Relaxed point defects in Sr3Ba3In2Ir2O12 (R32)

Each is one defect in a periodic cell, named by the atoms that it adds and removes. Nearby atoms may have rearranged, and its site needn't be the most stable one. Unless it was free, the lattice is the bulk crystal's, which may come from another functional.

One interstitial Ir atom (Ba9In6Ir7O36Sr9, charge +2, atomic moments summing to 1 μB), loosely relaxed in r2SCAN:
67
Lattice="4.9395 -8.5554 0 -4.9395 -8.5554 0 0 0 -11.7422" pbc="T T T"
In -4.919 -8.553 -11.698
Sr -1.308 -8.557 -11.717
Sr 3.121 -5.434 -11.733
O 0.592 -12.838 -11.354
O -1.596 -11.252 -11.425
O 0.913 -10.196 -11.305
Ir -0.001 -5.738 -10.75
O 4.027 -9.909 -10.294
O -0.691 -15.723 -10.081
O -3.355 -8.74 -10.106
In -0.233 -11.439 -9.814
Ba 1.773 -8.215 -9.809
Ba -3.164 -6.079 -9.814
Ba 1.261 -2.903 -9.772
O -0.675 -7.185 -9.363
O 1.6 -5.563 -9.359
O -0.951 -4.482 -9.417
Sr 2.582 -11.23 -8.86
Ir -0.042 -0.14 -8.772
O 0.736 -12.745 -8.267
O 0.471 -9.978 -8.283
O -1.624 -11.573 -8.075
Sr -1.327 -14.226 -7.813
Sr -1.782 -8.817 -7.818
In 0.018 -5.707 -7.837
O 3.39 -8.837 -7.353
O -4.14 -7.409 -7.39
O 0.58 -1.566 -7.401
Ir 0.033 -11.398 -6.854
Ir -1.171 -2.251 -6.555
O -0.904 -6.946 -6.282
O 1.629 -5.814 -6.269
O -0.616 -4.19 -6.266
Ba -3.091 -5.397 -5.896
Ba 1.327 -8.515 -5.828
Ba -3.005 -11.672 -5.733
O 1.839 -11.221 -5.661
In -4.891 -8.503 -5.69
O -0.536 -12.839 -5.41
O -0.8 -10.077 -5.424
Ir 0.033 -5.635 -4.892
O 0.709 -15.61 -4.186
O -3.904 -9.726 -4.168
O 3.414 -8.553 -4.159
In 0.046 -11.384 -3.888
Sr -1.769 -8.236 -3.853
Sr 3.185 -5.952 -3.865
Sr -1.22 -2.802 -3.701
O 0.638 -7.075 -3.587
O -1.508 -5.473 -3.546
O 0.943 -4.417 -3.513
Ir -4.885 -8.484 -2.827
O -0.907 -12.686 -2.374
O 1.616 -11.535 -2.36
O -0.625 -9.923 -2.354
Ba 1.331 -14.248 -1.938
Ba -3.087 -11.094 -1.912
Ba 1.83 -8.808 -1.934
In 0.023 -5.707 -1.949
O -3.298 -8.385 -1.452
O 4.027 -7.217 -1.454
O -0.644 -1.439 -1.532
Ir 0.012 -11.403 -0.988
O 0.921 -6.977 -0.372
O -1.534 -5.881 -0.362
O 0.63 -4.306 -0.358
Sr -1.779 -3.183 -0.197

One interstitial In atom (Ba9In7Ir6O36Sr9, charge +3), loosely relaxed in r2SCAN:
67
Lattice="4.9395 -8.5554 0 -4.9395 -8.5554 0 0 0 -11.7422" pbc="T T T"
O 0.662 -12.886 -11.397
O -1.508 -11.259 -11.364
O 0.956 -10.205 -11.38
Ir 0.029 -5.725 -10.778
O -0.617 -15.705 -10.19
O 4.089 -9.877 -10.189
O -3.283 -8.729 -10.221
Ba 1.879 -8.292 -9.851
In 0.072 -11.528 -9.827
Ba -3.099 -6.02 -9.784
Ba 1.301 -2.935 -9.838
O -0.618 -7.199 -9.45
O 1.6 -5.586 -9.375
O -0.937 -4.437 -9.392
Ir -4.858 -8.584 -8.812
Sr -1.592 -9.102 -8.465
O -1.532 -11.656 -8.266
O 0.675 -10.06 -8.255
O 0.901 -12.702 -8.123
Sr -1.349 -14.271 -7.889
Sr 3.085 -11.188 -7.905
In -0.047 -5.759 -7.871
O 3.358 -8.478 -7.569
O -4.151 -9.895 -7.397
O -4.02 -7.346 -7.392
Ir -0.06 -11.403 -6.854
O -1.131 -7.142 -6.271
O 1.508 -5.978 -6.342
O -0.744 -4.327 -6.326
In -2.719 -8.586 -5.905
Ba 1.175 -8.583 -5.886
In 4.522 -8.575 -5.881
Ba 1.742 -3.311 -5.949
Ba 1.74 -13.856 -5.82
O -1.129 -10.02 -5.511
O -0.746 -12.836 -5.448
O 1.504 -11.189 -5.428
Ir -0.062 -5.763 -4.921
O 0.74 -15.805 -4.368
O -4.007 -9.799 -4.38
O 3.35 -8.706 -4.2
In -0.048 -11.411 -3.9
Sr 3.084 -5.979 -3.869
Sr -1.351 -2.894 -3.879
O 0.896 -4.466 -3.646
O 0.664 -7.112 -3.521
O -1.538 -5.518 -3.513
Sr -1.605 -8.079 -3.326
Ir -4.867 -8.579 -2.954
O -0.939 -12.73 -2.382
O 1.6 -11.583 -2.395
O -0.622 -9.968 -2.326
Ba -3.103 -11.146 -1.984
Ba 1.302 -14.234 -1.932
Ba 1.873 -8.874 -1.921
In 0.064 -5.645 -1.949
O -3.285 -8.431 -1.555
O 4.08 -7.29 -1.579
O -0.616 -1.465 -1.58
Ir 0.026 -11.441 -0.996
O 0.954 -6.964 -0.391
O -1.507 -5.903 -0.407
O 0.664 -4.281 -0.377
Sr -1.775 -14.008 -0.005
In -4.894 -8.582 -0.014
Sr -1.247 -8.579 -0.021
Sr -1.773 -3.159 -0.023

One interstitial In atom (Ba9In7Ir6O36Sr9, charge +1), loosely relaxed in r2SCAN:
67
Lattice="4.9395 -8.5554 0 -4.9395 -8.5554 0 0 0 -11.7422" pbc="T T T"
O 0.577 -12.827 -11.353
O -1.616 -11.229 -11.383
O 0.895 -10.173 -11.328
Ir -0.018 -5.71 -10.789
O -0.715 -15.641 -10.235
O 3.992 -9.85 -10.239
O -3.356 -8.703 -10.233
In -0.142 -11.409 -9.794
Ba 1.782 -8.198 -9.808
Ba -3.165 -6.029 -9.838
Ba 1.272 -2.831 -9.761
O -0.987 -4.402 -9.499
O -0.686 -7.163 -9.403
O 1.574 -5.518 -9.399
Ir -0.004 -17.071 -8.846
Sr 2.784 -11.173 -8.522
O 0.83 -12.668 -8.226
O -1.59 -11.56 -8.161
O 0.556 -9.969 -8.217
Sr -1.349 -14.218 -7.851
In -0.011 -5.724 -7.878
Sr -1.803 -8.822 -7.847
O -4.036 -7.171 -7.561
O -4.179 -9.827 -7.45
O 3.424 -8.33 -7.464
Ir -0.032 -11.394 -6.813
O -0.641 -4.307 -6.392
O -0.955 -7.017 -6.298
O 1.589 -5.86 -6.31
In 0.154 -16.807 -5.881
Ba 1.845 -13.866 -5.883
Ba -3.094 -11.701 -5.854
In 3.744 -10.576 -5.946
Ba 1.265 -8.514 -5.901
O -0.694 -12.88 -5.466
O -0.964 -10.087 -5.449
O 1.489 -11.25 -5.319
Ir -0.003 -5.713 -4.938
O -4.029 -9.743 -4.311
O 3.428 -8.546 -4.323
O 0.704 -15.612 -4.203
In -0.063 -11.411 -3.869
Sr -1.794 -8.254 -3.906
Sr 3.105 -5.963 -3.914
O 0.643 -7.138 -3.585
O -1.539 -5.595 -3.531
O 0.921 -4.474 -3.541
Sr -1.265 -3.126 -3.334
Ir -0.001 -17.081 -2.927
O -0.962 -12.713 -2.348
O 1.582 -11.599 -2.263
O -0.672 -9.928 -2.35
Ba 1.812 -8.862 -1.988
In 0.033 -5.791 -1.963
Ba 1.273 -14.29 -1.928
Ba -3.107 -11.091 -1.949
O -0.685 -1.464 -1.554
O -3.354 -8.418 -1.53
O 3.982 -7.244 -1.541
Ir -0.032 -11.408 -0.964
O 0.921 -6.994 -0.377
O -1.551 -5.885 -0.405
O 0.597 -4.288 -0.418
Sr 3.105 -11.725 -0.033
Sr -1.338 -8.563 -0.007
In 4.919 -8.545 -0.016
Sr 3.098 -5.416 -0.016

One interstitial In atom (Ba9In7Ir6O36Sr9, charge +2, atomic moments summing to 0.9 μB), loosely relaxed in r2SCAN:
67
Lattice="4.9395 -8.5554 0 -4.9395 -8.5554 0 0 0 -11.7422" pbc="T T T"
O 0.66 -12.894 -11.398
O -1.513 -11.266 -11.354
O 0.942 -10.205 -11.37
Ir 0.021 -5.724 -10.786
O -0.643 -15.692 -10.213
O 4.053 -9.896 -10.217
O -3.316 -8.738 -10.225
In 0.068 -11.532 -9.814
Ba 1.866 -8.289 -9.848
Ba -3.108 -6.036 -9.794
Ba 1.289 -2.924 -9.83
O -0.625 -7.211 -9.483
O 1.601 -5.582 -9.393
O -0.942 -4.438 -9.399
Ir 0.015 -0.034 -8.837
Sr -1.59 -9.099 -8.476
O 0.914 -12.72 -8.159
O -1.525 -11.649 -8.241
O 0.678 -10.066 -8.245
Sr -1.342 -14.269 -7.868
Sr 3.096 -11.187 -7.874
In -0.006 -5.733 -7.877
O 3.322 -8.476 -7.572
O -4.135 -7.309 -7.451
O 0.657 -1.394 -7.456
Ir -0.016 -11.435 -6.837
O -0.962 -7.029 -6.364
O 1.578 -5.917 -6.316
O -0.695 -4.283 -6.317
In -2.647 -8.587 -5.891
Ba 1.217 -8.583 -5.887
In 4.57 -8.578 -5.883
Ba 1.776 -3.257 -5.923
Ba 1.775 -13.913 -5.847
O -0.695 -12.882 -5.458
O 1.575 -11.25 -5.454
O -0.965 -10.135 -5.419
Ir -0.018 -5.733 -4.937
O 0.626 -15.758 -4.308
O -4.13 -9.847 -4.321
O 3.316 -8.701 -4.199
In -0.007 -11.432 -3.899
Sr 3.095 -5.979 -3.901
Sr -1.344 -2.897 -3.903
O 0.911 -4.449 -3.614
O 0.673 -7.104 -3.53
O -1.529 -5.52 -3.536
Sr -1.597 -8.068 -3.297
Ir 0.009 -0.021 -2.934
O -0.943 -12.726 -2.376
O 1.601 -11.586 -2.381
O -0.627 -9.957 -2.293
Ba -3.111 -11.131 -1.979
In 0.065 -5.637 -1.961
Ba 1.287 -14.24 -1.944
Ba 1.865 -8.878 -1.923
O 4.047 -7.27 -1.553
O -0.641 -1.478 -1.559
O -3.32 -8.426 -1.546
Ir 0.02 -11.442 -0.987
O 0.942 -6.962 -0.403
O -1.513 -5.899 -0.42
O 0.661 -4.273 -0.376
Sr -1.784 -14.003 -0.007
In -4.917 -8.583 -0.014
Sr -1.268 -8.583 -0.017
Sr -1.783 -3.163 -0.024

O in place of one Ba atom (Ba8In6Ir6O37Sr9, charge -2), loosely relaxed in r2SCAN:
66
Lattice="4.9395 -8.5554 0 -4.9395 -8.5554 0 0 0 -11.7422" pbc="T T T"
Sr 3.098 -11.686 -11.706
Sr -1.339 -8.581 -11.71
Sr 3.107 -5.442 -11.712
O 0.615 -12.884 -11.409
O -1.56 -11.311 -11.397
O 0.887 -10.202 -11.398
Ir -0.031 -5.685 -10.741
O -3.372 -8.735 -10.306
O -0.692 -15.693 -10.186
O 4.006 -9.909 -10.21
In -0.032 -11.547 -9.794
Ba 1.809 -8.327 -9.797
Ba -3.178 -6.077 -9.73
Ba 1.344 -2.804 -9.724
O -0.776 -7.187 -9.582
O 1.621 -5.459 -9.532
O -0.945 -4.42 -9.311
Ir 0.027 -0.068 -8.827
O 0.75 -10.245 -8.298
O 0.828 -12.837 -8.16
O -1.538 -11.641 -8.173
In 0.003 -5.671 -7.783
Sr 3.053 -11.044 -7.68
Sr 3.303 -6.025 -7.737
Sr -1.004 -8.726 -7.552
O 1.045 -7.397 -7.637
O 3.461 -8.524 -7.493
O -4.041 -7.378 -7.461
O 0.592 -1.498 -7.482
Ir 0.016 -11.515 -6.84
O -0.682 -4.217 -6.246
O -1.032 -6.892 -5.994
O 1.578 -5.645 -5.955
Ba 1.718 -14.011 -5.891
Ba -3.077 -11.591 -5.884
In 4.89 -8.602 -5.871
O 1.606 -11.383 -5.462
O -0.877 -10.141 -5.466
O -0.714 -12.91 -5.437
Ir -0.038 -5.624 -4.828
O 0.618 -15.704 -4.261
O -3.999 -9.792 -4.256
O 3.404 -8.746 -4.248
Sr 3.077 -6.096 -3.963
In 0.025 -11.415 -3.95
Sr -1.69 -8.293 -3.949
Sr -1.377 -2.792 -3.941
O -1.595 -5.496 -3.522
O 0.817 -4.34 -3.498
O 0.599 -7.012 -3.448
Ir 0.001 -0.005 -2.909
O -0.952 -12.73 -2.425
O 1.599 -11.571 -2.371
O -0.666 -9.961 -2.381
Ba 1.27 -14.279 -1.964
Ba 1.78 -8.852 -2.039
Ba -3.122 -11.089 -1.939
In -0.038 -5.651 -1.905
O -3.321 -8.39 -1.528
O 3.97 -7.265 -1.524
O -0.692 -1.486 -1.542
Ir -0.015 -11.443 -1.02
O 0.883 -6.946 -0.368
O -1.585 -5.833 -0.342
O 0.612 -4.245 -0.325
In 4.912 -8.578 -0.011

O in place of one Ba atom (Ba8In6Ir6O37Sr9, charge -4), loosely relaxed in r2SCAN:
66
Lattice="4.9395 -8.5554 0 -4.9395 -8.5554 0 0 0 -11.7422" pbc="T T T"
Sr -1.42 -8.553 -11.728
O 0.609 -12.894 -11.419
O -1.617 -11.281 -11.384
O 0.825 -10.179 -11.376
Ir -0.034 -5.632 -10.786
O -3.543 -8.719 -10.355
O -0.807 -15.631 -10.294
O 3.869 -9.871 -10.328
In -0.041 -11.48 -9.807
Ba 1.693 -8.281 -9.819
Ba -3.14 -6.131 -9.794
Ba 1.283 -2.767 -9.742
O -0.676 -7.113 -9.488
O 1.553 -5.523 -9.412
O -0.986 -4.378 -9.406
Ir 4.766 -8.566 -8.922
O 0.921 -12.812 -8.283
O -1.562 -11.793 -8.276
O 0.725 -10.158 -8.271
Sr -1.383 -14.293 -7.859
Sr 3.057 -11.19 -7.879
In -0.031 -5.789 -7.862
O 0.67 -15.81 -7.563
O 3.217 -8.4 -7.551
O 0.371 -1.462 -7.548
Ir -0.009 -11.555 -6.92
O -0.669 -4.289 -6.423
O 1.621 -5.866 -6.302
Sr 1.169 -8.676 -6.152
O -0.799 -7.029 -6.217
Ba -3.147 -11.621 -6.012
In 4.922 -8.531 -5.984
Ba -3.087 -5.521 -5.954
O 1.699 -11.432 -5.696
O -1.039 -10.266 -5.631
O -0.65 -12.951 -5.497
Ir 0.031 -5.606 -4.941
O 3.435 -8.613 -4.454
O -4.003 -9.722 -4.366
O 0.627 -15.626 -4.337
Sr -1.425 -8.376 -4.06
In 0.055 -11.323 -4.007
O 0.827 -9.433 -4.05
Sr 3.096 -5.996 -4.032
Sr -1.485 -2.667 -3.982
O -1.554 -5.442 -3.617
O 0.799 -4.204 -3.631
O 0.737 -6.831 -3.459
Ir -0.019 -17.041 -3.021
O -0.963 -12.638 -2.498
O 1.612 -11.608 -2.302
Ba 1.294 -14.246 -2.062
O -0.896 -9.821 -2.063
Ba -3.186 -11.015 -2.03
Ba 1.728 -8.798 -1.972
In -0.037 -5.534 -1.991
O -0.745 -1.425 -1.655
O 3.943 -7.165 -1.648
O -3.431 -8.33 -1.546
Ir -0.072 -11.421 -1.011
O 0.89 -6.868 -0.398
O -1.583 -5.788 -0.416
O 0.591 -4.164 -0.391
Sr 3.043 -11.699 -0.06
In 4.802 -8.523 -0.11
Sr 3.066 -5.379 -0.051

O in place of one Ba atom (Ba8In6Ir6O37Sr9, charge -3, atomic moments summing to 0.9 μB), loosely relaxed in r2SCAN:
66
Lattice="4.9395 -8.5554 0 -4.9395 -8.5554 0 0 0 -11.7422" pbc="T T T"
Sr -1.414 -8.548 -11.736
O 0.628 -12.885 -11.395
O -1.597 -11.291 -11.364
O 0.835 -10.177 -11.383
Ir -0.027 -5.637 -10.781
O -3.536 -8.713 -10.366
O -0.797 -15.629 -10.293
O 3.883 -9.876 -10.318
In -0.021 -11.462 -9.809
Ba 1.7 -8.274 -9.838
Ba -3.132 -6.128 -9.775
Ba 1.302 -2.761 -9.744
O -0.67 -7.115 -9.486
O 1.556 -5.518 -9.403
O -0.976 -4.378 -9.404
Ir 4.783 -8.56 -8.925
O 0.738 -10.142 -8.256
O 0.928 -12.777 -8.23
O -1.522 -11.794 -8.231
Sr -1.395 -14.32 -7.872
Sr 3.099 -11.161 -7.906
In -0.043 -5.782 -7.864
O 0.675 -15.8 -7.558
O 3.233 -8.394 -7.559
O 0.395 -1.454 -7.549
Ir 0.005 -11.517 -6.905
O -0.682 -4.268 -6.404
O 1.615 -5.861 -6.302
Sr 1.213 -8.587 -6.153
O -0.812 -7.02 -6.215
In 4.916 -8.532 -5.986
Ba 1.753 -3.079 -5.997
Ba -3.083 -5.537 -5.946
O 1.651 -11.389 -5.734
O -0.988 -10.273 -5.726
O -0.647 -12.909 -5.482
Ir 0.022 -5.605 -4.939
O 3.407 -8.634 -4.46
O -4.01 -9.737 -4.372
O 0.619 -15.638 -4.342
O 0.715 -9.437 -4.105
Sr -1.476 -8.353 -4.054
In 0.023 -11.349 -3.957
Sr 3.095 -5.998 -4.015
Sr -1.451 -2.71 -3.987
O -1.558 -5.444 -3.612
O 0.801 -4.215 -3.624
O 0.727 -6.849 -3.481
Ir 4.905 -8.498 -3.027
O -0.977 -12.661 -2.466
O 1.591 -11.607 -2.331
O -0.899 -9.861 -2.076
Ba 1.292 -14.257 -2.043
Ba -3.2 -11.023 -2.004
Ba 1.714 -8.809 -2.004
In -0.03 -5.551 -1.987
O 3.934 -7.181 -1.658
O -0.759 -1.432 -1.664
O -3.438 -8.341 -1.567
Ir -0.067 -11.433 -0.996
O 0.892 -6.878 -0.402
O -1.575 -5.799 -0.412
O 0.596 -4.175 -0.389
Sr 3.059 -11.697 -0.064
In 4.8 -8.529 -0.114
Sr 3.067 -5.385 -0.057

O in place of one Sr atom (Ba9In6Ir6O37Sr8, charge -2), loosely relaxed in r2SCAN:
66
Lattice="4.9395 -8.5554 0 -4.9395 -8.5554 0 0 0 -11.7422" pbc="T T T"
Sr -1.759 -13.989 -11.738
Sr 3.145 -11.636 -11.723
In -4.899 -8.565 -11.733
O 0.625 -12.949 -11.402
O -1.505 -11.466 -11.396
O 1.041 -10.344 -11.386
Ir 0.016 -5.61 -10.677
O -0.711 -15.662 -10.187
O 3.968 -9.849 -10.188
O -3.42 -8.725 -10.113
Ba -3.06 -6.085 -9.88
In -0.002 -11.451 -9.835
Ba 1.689 -8.307 -9.827
Ba 1.353 -2.813 -9.819
O 1.634 -5.549 -9.313
O -0.885 -4.3 -9.326
O -0.654 -7.025 -9.237
Ir 4.873 -8.561 -8.81
O 0.898 -12.698 -8.236
O -1.561 -11.56 -8.205
O 0.609 -10.003 -8.209
Sr -1.819 -8.817 -7.903
Sr -1.311 -14.29 -7.84
Sr 3.116 -11.104 -7.825
In 0.025 -5.643 -7.768
O 3.322 -8.394 -7.428
O -4.068 -7.308 -7.448
O 0.591 -1.43 -7.447
Ir -0.011 -11.43 -6.864
O -0.933 -7.012 -6.262
O -0.69 -4.204 -6.256
O 1.62 -5.828 -6.243
Ba 1.263 -8.564 -5.859
In 4.907 -8.566 -5.859
Ba -3.125 -5.452 -5.877
Ba -3.12 -11.681 -5.846
O -0.675 -12.92 -5.499
O 1.609 -11.288 -5.494
O -0.947 -10.113 -5.48
Ir -0.001 -5.686 -4.885
O 0.566 -15.691 -4.274
O -4.044 -9.812 -4.267
O 3.339 -8.767 -4.307
In 0.017 -11.504 -3.967
Sr 3.105 -6.036 -3.893
Sr -1.304 -2.855 -3.902
Sr -1.761 -8.301 -3.727
O 0.689 -7.078 -3.55
O -1.579 -5.597 -3.557
O 0.855 -4.406 -3.5
Ir 4.88 -8.573 -2.912
O -0.617 -10.121 -2.498
O -0.926 -12.82 -2.402
O 1.635 -11.645 -2.423
Ba 1.337 -14.315 -1.914
Ba -3.043 -11.054 -1.86
Ba 1.74 -8.939 -1.937
In -0.094 -5.687 -1.928
O -3.418 -8.399 -1.605
O 3.945 -7.286 -1.521
O -0.658 -1.496 -1.536
Ir 0.034 -11.52 -1.032
O -0.224 -7.706 -0.933
O 0.771 -4.315 -0.356
O -1.548 -5.482 -0.293
O 0.903 -6.91 -0.211

O in place of one Sr atom (Ba9In6Ir6O37Sr8, charge -4), loosely relaxed in r2SCAN:
66
Lattice="4.9395 -8.5554 0 -4.9395 -8.5554 0 0 0 -11.7422" pbc="T T T"
In 4.868 -8.589 -11.696
O 0.672 -12.942 -11.372
O -1.51 -11.483 -11.372
O 0.971 -10.305 -11.378
Ir 0.075 -5.554 -10.655
O -0.698 -15.654 -10.143
O 3.939 -9.852 -10.135
O -3.416 -8.73 -10.093
Ba -3.018 -6.088 -9.866
In -0.002 -11.458 -9.828
Ba 1.684 -8.238 -9.845
Ba 1.346 -2.813 -9.799
O 1.682 -5.511 -9.263
O -0.917 -4.297 -9.26
O -0.606 -7.033 -9.218
Ir 4.89 -8.56 -8.777
O 0.903 -12.708 -8.239
O -1.558 -11.547 -8.191
O 0.613 -10.002 -8.218
Sr -1.798 -8.823 -7.892
Sr -1.288 -14.295 -7.817
Sr 3.112 -11.084 -7.809
In 0.044 -5.617 -7.755
O 3.337 -8.384 -7.41
O -4.036 -7.321 -7.419
O 0.608 -1.433 -7.418
Ir 0.001 -11.434 -6.864
O -0.916 -6.974 -6.273
O 1.66 -5.827 -6.261
O -0.685 -4.155 -6.259
Ba 1.268 -8.552 -5.859
Ba -3.092 -5.45 -5.855
Ba -3.116 -11.695 -5.799
In 4.918 -8.582 -5.828
O -0.655 -12.94 -5.512
O 1.618 -11.297 -5.501
O -0.933 -10.133 -5.498
Ir 0.038 -5.633 -4.887
O 3.324 -8.754 -4.346
O 0.607 -15.738 -4.237
O -4.106 -9.867 -4.235
In 0.052 -11.585 -3.957
Sr -1.77 -8.31 -3.782
Sr 3.156 -6.085 -3.838
Sr -1.342 -2.83 -3.828
O 0.869 -7.063 -3.705
O -1.58 -5.365 -3.648
O 0.905 -4.423 -3.452
Ir 4.797 -8.614 -2.881
O -0.667 -10.259 -2.539
O -0.876 -12.906 -2.359
O 1.612 -11.691 -2.387
In -0.066 -5.782 -1.863
Ba -3.069 -11.063 -1.842
Ba 1.366 -8.768 -1.822
O -1.065 -7.55 -1.81
Ba -3.401 -5.94 -1.847
O -0.835 -1.494 -1.559
O -3.597 -8.533 -1.509
O 3.889 -7.316 -1.527
Ir 0.027 -11.57 -1.03
O 0.706 -4.173 -0.288
O 1.166 -6.734 -0.209
O -1.532 -5.414 -0.169
Sr -1.732 -13.992 -0.02
Sr 3.094 -11.609 -0.005

O in place of one Sr atom (Ba9In6Ir6O37Sr8, charge -3, atomic moments summing to 0.9 μB), loosely relaxed in r2SCAN:
66
Lattice="4.9395 -8.5554 0 -4.9395 -8.5554 0 0 0 -11.7422" pbc="T T T"
In 4.875 -8.592 -11.695
O 0.693 -12.941 -11.381
O -1.504 -11.493 -11.374
O 0.979 -10.306 -11.382
Ir 0.065 -5.568 -10.651
O -0.708 -15.657 -10.14
O 3.941 -9.864 -10.137
O -3.422 -8.73 -10.093
In 0.002 -11.459 -9.829
Ba 1.692 -8.262 -9.84
Ba -3.045 -6.093 -9.842
Ba 1.353 -2.804 -9.799
O 1.657 -5.508 -9.28
O -0.908 -4.314 -9.27
O -0.609 -7.04 -9.228
Ir 4.883 -8.564 -8.776
O 0.902 -12.71 -8.232
O -1.556 -11.556 -8.193
O 0.617 -10.01 -8.213
Sr -1.801 -8.828 -7.9
Sr -1.302 -14.288 -7.823
Sr 3.115 -11.097 -7.81
In 0.032 -5.637 -7.757
O 3.331 -8.388 -7.408
O -4.048 -7.322 -7.419
O 0.604 -1.432 -7.418
Ir -0.001 -11.437 -6.862
O -0.924 -6.981 -6.252
O 1.635 -5.828 -6.253
O -0.673 -4.182 -6.242
Ba 1.265 -8.57 -5.865
Ba -3.109 -5.446 -5.858
Ba -3.112 -11.688 -5.812
In 4.906 -8.577 -5.828
O -0.663 -12.94 -5.506
O 1.617 -11.296 -5.499
O -0.939 -10.131 -5.498
Ir 0.037 -5.638 -4.881
O 3.314 -8.735 -4.325
O 0.607 -15.73 -4.235
O -4.108 -9.859 -4.236
In 0.05 -11.578 -3.955
Sr -1.819 -8.355 -3.812
Sr 3.168 -6.073 -3.84
Sr -1.347 -2.802 -3.832
O 0.818 -7.044 -3.704
O -1.542 -5.365 -3.649
O 0.923 -4.416 -3.469
Ir 4.806 -8.604 -2.877
O -0.661 -10.243 -2.532
O -0.869 -12.902 -2.359
O 1.621 -11.683 -2.387
Ba 1.518 -14.468 -1.865
O -1.015 -7.493 -1.869
In -0.024 -5.71 -1.864
Ba -3.063 -11.059 -1.83
Ba 1.402 -8.774 -1.81
O -0.821 -1.489 -1.552
O -3.574 -8.516 -1.511
O 3.898 -7.31 -1.52
Ir 0.033 -11.566 -1.03
O 0.681 -4.178 -0.287
O 1.137 -6.733 -0.189
O -1.511 -5.493 -0.153
Sr -1.719 -13.997 -0.015
Sr 3.092 -11.624 -0.009

O in place of one Ir atom (Ba9In6Ir5O37Sr9, charge -3), loosely relaxed in r2SCAN:
66
Lattice="4.9395 -8.5554 0 -4.9395 -8.5554 0 0 0 -11.7422" pbc="T T T"
O 0.863 -10.138 -11.45
In 4.911 -8.576 -11.502
O 0.704 -12.818 -11.427
O -1.531 -11.336 -11.43
Ir -0.002 -5.698 -10.75
O -3.139 -8.78 -10.403
O -0.746 -15.433 -10.337
O 3.836 -10.044 -10.302
Ba 1.89 -8.243 -9.889
In 0.026 -11.419 -9.848
Ba -3.178 -6.161 -9.765
Ba 1.241 -2.731 -9.766
O -0.609 -7.188 -9.391
O 1.565 -5.478 -9.387
O -0.978 -4.445 -9.368
O 0.888 -12.7 -8.25
O -1.532 -11.534 -8.255
O 0.702 -10.018 -8.257
Sr -1.319 -14.21 -8.052
Sr -1.752 -8.86 -7.957
Sr 3.185 -11.076 -7.941
In -0.012 -5.717 -7.832
O 3.035 -8.086 -7.637
O -3.551 -7.375 -7.423
O 0.474 -1.663 -7.359
Ir 0.018 -11.415 -6.885
O 3.629 -7.414 -6.424
O -0.856 -7.051 -6.262
O 1.541 -5.773 -6.305
O -0.726 -4.273 -6.27
In -4.591 -8.607 -6.037
Ba -3.116 -5.437 -5.89
Ba 1.832 -3.189 -5.858
Ba 1.326 -8.585 -5.817
O -0.636 -12.876 -5.503
O 1.602 -11.258 -5.497
O -0.924 -10.117 -5.491
Ir -0.003 -5.702 -4.91
O 0.665 -15.742 -4.286
O -3.938 -9.817 -4.283
O 3.375 -8.902 -4.164
Sr 3.218 -6.162 -4.182
In 0.013 -11.44 -3.962
Sr -1.295 -2.828 -4.005
Sr -1.805 -8.275 -3.934
O 0.729 -7.093 -3.54
O -1.552 -5.641 -3.53
O 0.827 -4.381 -3.538
Ir -4.894 -8.608 -2.895
O -0.913 -12.768 -2.455
O 1.635 -11.579 -2.431
O -0.636 -9.965 -2.445
In 0.014 -5.695 -1.971
Ba 1.297 -14.33 -1.947
Ba -3.119 -11.095 -1.945
Ba 1.896 -8.866 -1.941
O -3.229 -8.393 -1.64
O 4.072 -7.343 -1.49
O -0.584 -1.474 -1.489
Ir 0.018 -11.438 -1.061
O 0.953 -6.925 -0.395
O -1.531 -5.911 -0.392
O 0.603 -4.265 -0.373
Sr -1.811 -13.945 -0.116
Sr -1.284 -8.56 -0.116
Sr -1.817 -3.197 -0.064

O in place of one Ir atom (Ba9In6Ir5O37Sr9, charge -5), loosely relaxed in r2SCAN:
66
Lattice="4.9395 -8.5554 0 -4.9395 -8.5554 0 0 0 -11.7422" pbc="T T T"
Sr -1.245 -8.628 -11.704
O 0.881 -12.823 -11.571
O -1.518 -11.172 -11.502
In 0.147 -0.396 -11.477
O 0.932 -10.186 -11.362
O -0.727 -15.843 -10.771
Ir -0.048 -5.824 -10.66
O -3.082 -8.944 -10.236
O -0.979 -1.736 -10.24
In -0.03 -11.566 -9.764
Ba 2.009 -8.344 -9.762
Ba -3.461 -6.142 -9.781
O -1.047 -13.348 -9.742
Ba 1.436 -3.045 -9.688
O -0.764 -7.272 -9.36
O -1.019 -4.568 -9.303
O 1.405 -5.747 -9.158
O 0.661 -9.991 -8.202
O 1.134 -12.571 -8.086
O -1.583 -11.34 -7.995
Sr 3.263 -11.066 -7.951
Sr -2.054 -8.855 -7.942
Sr -1.355 -14.337 -7.729
In -0.142 -5.82 -7.738
O 3.215 -8.308 -7.407
O -3.924 -7.177 -7.391
O 0.625 -1.64 -7.319
Ir 0.061 -11.357 -6.793
In 4.913 -8.568 -6.159
O -0.969 -7.073 -6.169
O 1.568 -5.887 -6.174
O -0.677 -4.288 -6.191
Ba 1.279 -8.593 -5.853
Ba 1.82 -13.934 -5.83
Ba -3.092 -11.749 -5.791
O -0.614 -12.88 -5.43
O 1.671 -11.236 -5.394
O -0.949 -10.111 -5.388
Ir -0.012 -5.752 -4.819
O 0.637 -15.793 -4.359
O 3.461 -8.814 -4.37
O -3.939 -9.919 -4.203
Sr 3.153 -6.045 -3.978
Sr -1.251 -2.831 -3.956
In 0.046 -11.388 -3.914
Sr -1.871 -8.319 -3.939
O 0.672 -7.171 -3.484
O -1.556 -5.645 -3.448
O 0.89 -4.495 -3.447
Ir 0.006 -0.049 -2.96
O -0.892 -12.685 -2.452
O 1.684 -11.584 -2.43
O -0.656 -9.902 -2.392
Ba 1.263 -14.363 -1.934
Ba -3.098 -11.138 -1.914
Ba 1.905 -8.871 -1.891
O 3.866 -7.117 -1.938
In 0.015 -5.795 -1.876
O -3.385 -8.444 -1.502
O -0.642 -1.507 -1.533
Ir 0.072 -11.392 -1.047
O 0.918 -7.049 -0.303
O -1.547 -5.981 -0.349
O 0.639 -4.37 -0.301
Sr -1.752 -14.009 -0.104
Sr -1.785 -3.312 -0.036
